Relaxed structures: Hf3Ti2Pt3

One point defect at a time was put into Hf3Ti2Pt3: Ti vacancy; Hf vacancy; Pt vacancy. The perfect cell has 32 atoms. Its lattice was held, and the atoms relaxed.

Hf3Ti2Pt3 (P63/mcm), relaxed in r2SCAN (VASP):
{"group": "P6_3/mcm", "cell": {"a": 8.042, "c": 5.113}, "sites": [["Hf", "6g", 0, 0.2482, 0.25], ["Pt", "6g", 0, 0.402, 0.75], ["Ti", "4d", "1/3", "2/3", 0]]}

Hf3Ti2Pt3 (P63/mcm), relaxed in PBEsol (VASP):
{"group": "P6_3/mcm", "cell": {"a": 7.994, "c": 5.065}, "sites": [["Hf", "6g", 0, 0.248, 0.25], ["Pt", "6g", 0, 0.4036, 0.75], ["Ti", "4d", "1/3", "2/3", 0]]}

A neutral Ti vacancy in Hf3Ti2Pt3 (P63/mcm), 32-atom cell, relaxed in r2SCAN (VASP):
{"group": "P312", "cell": {"a": 8.042, "c": 10.227}, "sites": [["Hf", "6l", 0.002, 0.2516, 0.6249], ["Hf", "6l", 0.2472, 0.0011, 0.1244], ["Pt", "6l", 0.0032, 0.4038, 0.373], ["Pt", "6l", 0.3989, 0.0011, 0.8762], ["Ti", "1d", "1/3", "2/3", 0.5], ["Ti", "1e", "2/3", "1/3", 0], ["Ti", "1f", "2/3", "1/3", 0.5], ["Ti", "2h", "1/3", "2/3", 0.219], ["Ti", "2i", "2/3", "1/3", 0.2464]]}

A neutral Ti vacancy in Hf3Ti2Pt3 (P63/mcm), 32-atom cell, relaxed in PBEsol (VASP):
{"group": "P312", "cell": {"a": 7.994, "c": 10.13}, "sites": [["Hf", "6l", 0.002, 0.2512, 0.6249], ["Hf", "6l", 0.2476, 0.0012, 0.1243], ["Pt", "6l", 0.003, 0.4052, 0.3732], ["Pt", "6l", 0.4003, 0.0005, 0.8761], ["Ti", "1d", "1/3", "2/3", 0.5], ["Ti", "1e", "2/3", "1/3", 0], ["Ti", "1f", "2/3", "1/3", 0.5], ["Ti", "2h", "1/3", "2/3", 0.2189], ["Ti", "2i", "2/3", "1/3", 0.247]]}

A neutral Hf vacancy in Hf3Ti2Pt3 (P63/mcm), 32-atom cell, relaxed in r2SCAN (VASP):
{"group": "Amm2", "cell": {"a": 10.227, "b": 13.929, "c": 8.042}, "sites": [["Hf", "2a", 0, 0, 0.7543], ["Hf", "4c", 0.2489, 0, 0.246], ["Hf", "4d", 0, 0.1244, 0.1192], ["Hf", "4e", 0.5, 0.1228, 0.1305], ["Hf", "8f", 0.2584, 0.1204, 0.8726], ["Pt", "2a", 0, 0, 0.3958], ["Pt", "2b", 0.5, 0, 0.4027], ["Pt", "4c", 0.2427, 0, 0.5971], ["Pt", "4d", 0, 0.1999, 0.7971], ["Pt", "4e", 0.5, 0.2033, 0.8043], ["Pt", "8f", 0.2483, 0.2005, 0.2016], ["Ti", "8f", 0.126, 0.1689, 0.4986], ["Ti", "8f", 0.3742, 0.1647, 0.504]]}

A neutral Hf vacancy in Hf3Ti2Pt3 (P63/mcm), 32-atom cell, relaxed in PBEsol (VASP):
{"group": "Amm2", "cell": {"a": 10.13, "b": 13.846, "c": 7.994}, "sites": [["Hf", "2a", 0, 0, 0.755], ["Hf", "4c", 0.2489, 0, 0.2464], ["Hf", "4d", 0, 0.1242, 0.1191], ["Hf", "4e", 0.5, 0.1227, 0.1302], ["Hf", "8f", 0.2588, 0.1202, 0.8724], ["Pt", "2a", 0, 0, 0.3978], ["Pt", "2b", 0.5, 0, 0.4043], ["Pt", "4c", 0.2428, 0, 0.5958], ["Pt", "4d", 0, 0.2006, 0.7966], ["Pt", "4e", 0.5, 0.204, 0.8029], ["Pt", "8f", 0.2481, 0.2012, 0.2023], ["Ti", "8f", 0.1258, 0.1689, 0.4986], ["Ti", "8f", 0.3743, 0.1646, 0.5039]]}

A neutral Pt vacancy in Hf3Ti2Pt3 (P63/mcm), 32-atom cell, relaxed in r2SCAN (VASP):
{"group": "Amm2", "cell": {"a": 10.227, "b": 13.929, "c": 8.042}, "sites": [["Hf", "2a", 0, 0, 0.754], ["Hf", "2b", 0.5, 0, 0.7342], ["Hf", "4c", 0.248, 0, 0.2513], ["Hf", "4d", 0, 0.1248, 0.1289], ["Hf", "4e", 0.5, 0.1242, 0.1103], ["Hf", "8f", 0.2491, 0.1244, 0.8753], ["Pt", "2a", 0, 0, 0.4032], ["Pt", "4c", 0.2492, 0, 0.5987], ["Pt", "4d", 0, 0.2011, 0.8018], ["Pt", "4e", 0.5, 0.2028, 0.7972], ["Pt", "8f", 0.2553, 0.1979, 0.2028], ["Ti", "8f", 0.127, 0.1669, 0.5035], ["Ti", "8f", 0.374, 0.1661, 0.5005]]}

A neutral Pt vacancy in Hf3Ti2Pt3 (P63/mcm), 32-atom cell, relaxed in PBEsol (VASP):
{"group": "Amm2", "cell": {"a": 10.13, "b": 13.846, "c": 7.994}, "sites": [["Hf", "2a", 0, 0, 0.755], ["Hf", "2b", 0.5, 0, 0.7259], ["Hf", "4c", 0.2489, 0, 0.2508], ["Hf", "4d", 0, 0.1242, 0.1284], ["Hf", "4e", 0.5, 0.1236, 0.1106], ["Hf", "8f", 0.2499, 0.1243, 0.8756], ["Pt", "2a", 0, 0, 0.4046], ["Pt", "4c", 0.2477, 0, 0.5979], ["Pt", "4d", 0, 0.2022, 0.802], ["Pt", "4e", 0.5, 0.2045, 0.7967], ["Pt", "8f", 0.2548, 0.1987, 0.2038], ["Ti", "8f", 0.1266, 0.1672, 0.5038], ["Ti", "8f", 0.3745, 0.166, 0.5013]]}
